Relaxed structures: Pm-3m YZn(110) on Fm-3m GeTe(110)

3 cells of YZn(110) on 2 of GeTe(110), with [1-11] along [001]; the film is strained by −3.4% and −3.4% in the plane and +2.5% along its normal. The learned potential PET-MAD placed the film on the substrate, for up to three pairs of terminations. DFT then relaxed up to 6 Å on each side of the interface, with the rest of the substrate held and the rest of the film rigid, and the same atoms of each slab alone.

The interface (22 Ge, 22 Te, 15 Y and 15 Zn atoms), relaxed in r2SCAN+rVV10:
74
Lattice="0 5.9447 0 -8.4071 0 0 0 0 48" pbc="T T F"
Te -8.405 2.885 7.096
Te -4.201 2.885 7.096
Ge -8.404 0.172 7.39
Ge -4.2 0.172 7.39
Ge -6.302 3.04 8.984
Ge -2.098 3.04 8.984
Te -6.303 5.878 9.226
Te -2.099 5.878 9.226
Te -4.204 2.919 11.427
Te 0 2.919 11.427
Ge -8.405 0.193 11.51
Ge -4.202 0.193 11.51
Te -6.305 0 13.462
Te -2.102 0 13.462
Ge -6.305 2.972 13.462
Ge -2.102 2.972 13.462
Ge -4.204 0 15.564
Ge 0 0 15.564
Te -4.204 2.972 15.564
Te 0 2.972 15.564
Te -6.305 0 17.666
Te -2.102 0 17.666
Ge -6.305 2.972 17.666
Ge -2.102 2.972 17.666
Ge -4.204 0 19.768
Ge 0 0 19.768
Te -4.204 2.972 19.768
Te 0 2.972 19.768
Te -6.305 0 21.87
Te -2.102 0 21.87
Ge -6.305 2.972 21.87
Ge -2.102 2.972 21.87
Te -8.372 3.032 23.952
Te -4.217 3.038 23.956
Ge -8.387 5.904 24.183
Ge -4.194 5.916 24.185
Ge -6.289 2.808 25.888
Ge -2.051 2.805 25.951
Te -6.295 0.069 26.118
Te -2.097 0.055 26.126
Te -4.028 3.358 28.086
Te -0.127 2.689 28.187
Ge -0.022 5.003 29.369
Ge -4.292 1.162 29.462
Y -5.25 4.746 30.48
Y -2.171 3.123 30.587
Y -7.639 1.289 30.72
Zn -2.229 0.136 30.938
Zn -5.09 2.111 31.586
Zn -7.733 4.056 31.591
Zn -3.595 3.959 33.116
Zn -6.342 0.068 33.164
Zn -0.841 2.295 33.187
Y -3.552 0.986 33.605
Y -0.822 5.236 33.621
Y -6.403 3.073 33.82
Zn -2.192 0.13 36.19
Y -7.797 1.121 36.19
Zn -4.994 2.112 36.19
Y -2.192 3.103 36.19
Zn -7.797 4.094 36.19
Y -4.994 5.084 36.19
Y -3.59 1.12 38.709
Y -6.393 3.102 38.709
Y -0.788 5.083 38.709
Zn -6.39 0.133 38.867
Zn -0.786 2.115 38.867
Zn -3.588 4.096 38.867
Zn -2.19 0.131 41.171
Zn -4.992 2.113 41.171
Zn -7.794 4.095 41.171
Y -7.793 1.124 41.375
Y -2.189 3.105 41.375
Y -4.991 5.087 41.375

The strained slab of Pm-3m YZn(110) alone (15 Y and 15 Zn atoms), relaxed in r2SCAN+rVV10:
30
Lattice="0 5.9447 0 -8.4071 0 0 0 0 24" pbc="T T F"
Y -7.862 1.176 6.857
Y -2.258 3.158 6.857
Y -5.06 5.139 6.857
Zn -2.257 0.185 7.067
Zn -5.06 2.166 7.067
Zn -7.862 4.148 7.067
Zn -6.46 0.185 9.347
Zn -0.856 2.167 9.347
Zn -3.658 4.148 9.347
Y -3.658 1.175 9.498
Y -6.46 3.157 9.498
Y -0.855 5.138 9.498
Zn -2.259 0.184 11.999
Y -7.864 1.175 11.999
Zn -5.061 2.166 11.999
Y -2.259 3.156 11.999
Zn -7.864 4.147 11.999
Y -5.061 5.138 11.999
Y -3.657 1.174 14.518
Y -6.459 3.156 14.518
Y -0.855 5.137 14.518
Zn -6.457 0.187 14.675
Zn -0.852 2.168 14.675
Zn -3.655 4.15 14.675
Zn -2.256 0.185 16.979
Zn -5.059 2.167 16.979
Zn -7.861 4.148 16.979
Y -7.86 1.177 17.183
Y -2.255 3.159 17.183
Y -5.058 5.14 17.183
